Relaxed surfaces of CuGe6NiSc7Zr (P-1)

Miller indices refer to the conventional cell with roughly a = 7.9 Å, b = 10.1 Å, c = 7.6 Å, alpha = 90.1°, beta = 90.1°, gamma = 90.1°. A slab's termination, or an adsorbate's site, needn't be the most stable one. Unless it was free, the lattice is the bulk crystal's, which may come from another functional.

A (010) slab (2 Cu, 12 Ge, 2 Ni, 14 Sc and 2 Zr atoms), relaxed in RPBE:
32
Lattice="7.7557 0 0 -0.0107 7.9027 0 0 0 23.0035" pbc="T T F"
Sc 0.928 0.965 7.677
Sc 4.888 0.979 7.724
Sc 0.936 4.974 7.658
Sc 4.862 4.967 7.708
Ge 2.907 2.978 8
Ge 6.77 2.979 8.041
Ge 2.894 6.917 8.006
Cu 6.785 6.915 8.196
Ni 4.812 2.993 9.669
Ge 0.998 2.974 9.849
Ge 0.937 6.911 9.835
Ge 4.871 6.902 9.832
Sc 2.956 1.031 10.351
Sc 6.724 1.082 10.37
Sc 6.724 4.854 10.369
Zr 2.945 4.906 10.494
Zr 4.816 2.996 12.51
Sc 1.037 3.048 12.635
Sc 1.037 6.819 12.633
Sc 4.805 6.871 12.653
Ge 2.89 1 13.171
Ge 6.824 0.991 13.168
Ge 6.763 4.928 13.154
Ni 2.949 4.909 13.335
Cu 0.976 0.987 14.808
Ge 4.867 0.985 14.998
Ge 0.991 4.923 14.963
Ge 4.854 4.924 15.003
Sc 2.899 2.935 15.295
Sc 6.825 2.928 15.345
Sc 2.873 6.923 15.279
Sc 6.833 6.937 15.326

A (010) slab with N added as an adsorbate (2 Cu, 12 Ge, 1 N, 2 Ni, 14 Sc and 2 Zr atoms), relaxed in RPBE with the first 16 atoms held:
33
Lattice="7.7557 0 0 -0.0107 7.9027 0 0 0 23.0035" pbc="T T F"
Sc 0.928 0.965 6.427
Sc 0.936 4.974 6.408
Sc 4.888 0.979 6.474
Sc 4.862 4.967 6.458
Ge 2.907 2.978 6.75
Ge 6.77 2.979 6.791
Ge 2.894 6.917 6.756
Cu 6.785 6.915 6.946
Ni 4.812 2.993 8.419
Ge 0.998 2.974 8.599
Ge 0.937 6.911 8.585
Ge 4.871 6.902 8.582
Sc 2.956 1.031 9.101
Sc 6.724 1.082 9.12
Sc 6.724 4.854 9.119
Zr 2.945 4.906 9.244
Zr 4.817 2.99 11.25
Sc 1.026 3.013 11.363
Sc 1.058 6.806 11.362
Sc 4.779 6.862 11.436
Ge 2.903 0.998 11.935
Ge 6.812 0.978 11.932
Ge 6.767 4.933 11.904
Ni 2.945 4.926 12.059
Cu 0.968 1.15 13.492
Ge 1.001 4.793 13.635
Ge 4.831 4.978 13.715
Ge 4.88 0.951 13.76
Sc 3 2.961 14.012
Sc 6.72 2.986 14.074
Sc 7.03 6.953 14.245
Sc 2.686 6.984 14.266
N 0.975 7.738 14.91

A (010) slab with N added as an adsorbate (2 Cu, 12 Ge, 1 N, 2 Ni, 14 Sc and 2 Zr atoms), relaxed in RPBE with the first 16 atoms held:
33
Lattice="7.7557 0 0 -0.0107 7.9027 0 0 0 23.0035" pbc="T T F"
Sc 0.928 0.965 6.427
Sc 0.936 4.974 6.408
Sc 4.888 0.979 6.474
Sc 4.862 4.967 6.458
Ge 2.907 2.978 6.75
Ge 6.77 2.979 6.791
Ge 2.894 6.917 6.756
Cu 6.785 6.915 6.946
Ni 4.812 2.993 8.419
Ge 0.998 2.974 8.599
Ge 0.937 6.911 8.585
Ge 4.871 6.902 8.582
Sc 2.956 1.031 9.101
Sc 6.724 1.082 9.12
Sc 6.724 4.854 9.119
Zr 2.945 4.906 9.244
Zr 4.84 2.992 11.246
Sc 1.033 3.01 11.391
Sc 4.811 6.871 11.394
Sc 1.034 6.835 11.512
Ge 2.95 1.023 11.911
Ge 6.782 1.008 11.891
Ge 6.77 4.905 11.869
Ni 2.93 4.853 12.076
Cu 0.977 1.097 13.51
Ge 4.833 4.894 13.667
Ge 4.897 1.022 13.795
Ge 1.018 4.81 13.782
N 0.984 6.932 13.768
Sc 2.973 6.929 14.048
Sc 2.957 2.939 14.058
Sc 6.791 2.976 14.09
Sc 6.758 6.887 14.076
